Relaxed surfaces of ZnSb2 (P41212)

Miller indices refer to the conventional cell with roughly a = 5.9 Å, c = 21.6 Å. A slab's termination, or an adsorbate's site, needn't be the most stable one. Unless it was free, the lattice is the bulk crystal's, which may come from another functional.

A (111) slab (48 Sb and 24 Zn atoms), relaxed in r2SCAN:
72
Lattice="8.4136 0 0 4.2068 21.5419 0 0 0 26.3696" pbc="T T F"
Sb 3.678 15.055 7.356
Sb 4.027 7.016 7.46
Sb 2.219 10.896 7.457
Sb 6.293 8.678 7.558
Zn 9.58 14.839 8.119
Sb 8.409 7.167 8.177
Sb 0.58 2.643 8.424
Sb 8.526 12.486 8.439
Sb 4.206 12.491 8.67
Zn 2.249 8.578 8.761
Zn 6.429 11.009 8.936
Zn 7.698 4.795 9.202
Sb 4.904 4.98 9.225
Sb 8.388 16.997 9.233
Zn 2.971 3.17 9.26
Sb 4.288 16.92 9.42
Zn 6.302 18.576 9.569
Zn 10.503 21 10.093
Sb 4.136 0.925 10.391
Sb 10.493 18.421 10.422
Sb 8.339 0.968 10.61
Zn 9.186 13.096 10.917
Sb 6.275 20.684 11.141
Sb 3.41 13.341 11.217
Sb 2.125 7.86 11.366
Sb 7.672 15.242 11.383
Zn 5.037 15.399 11.444
Sb 8.322 6.08 11.542
Sb 6.335 9.903 11.453
Sb 4.217 6.059 11.778
Zn 6.318 7.458 12.533
Sb 8.522 11.252 12.659
Sb 4.209 11.152 12.795
Sb 4.894 2.096 12.902
Zn 7.58 2.054 12.93
Zn 10.502 18.152 13.075
Zn 2.089 9.642 13.294
Zn 3.375 4.199 13.441
Sb 9.104 4.155 13.47
Sb 4.209 16.642 13.574
Sb 8.522 16.542 13.708
Zn 6.315 20.336 13.839
Sb 8.421 0.193 14.593
Sb 4.112 0.171 14.831
Zn 5.035 12.394 14.925
Sb 6.334 17.889 14.918
Sb 7.67 12.554 14.983
Sb 10.536 19.933 15.004
Sb 6.279 7.111 15.23
Sb 3.41 14.453 15.153
Zn 9.186 14.697 15.448
Sb 4.135 5.286 15.76
Sb 2.079 9.375 15.947
Sb 8.346 5.328 15.982
Zn 2.092 6.795 16.277
Zn 6.303 9.22 16.799
Sb 4.287 10.874 16.95
Sb 0.692 1.274 17.145
Zn 7.174 3.082 17.109
Sb 8.385 10.801 17.134
Zn 3.485 1.459 17.169
Zn 6.425 16.784 17.435
Zn 10.656 19.217 17.608
Sb 4.202 15.304 17.701
Sb 4.783 3.61 17.946
Sb 8.524 15.307 17.924
Sb 8.403 20.629 18.195
Zn 9.583 12.957 18.251
Sb 6.285 19.117 18.809
Sb 10.624 16.899 18.911
Sb 12.433 20.779 18.911
Sb 3.681 12.74 19.014
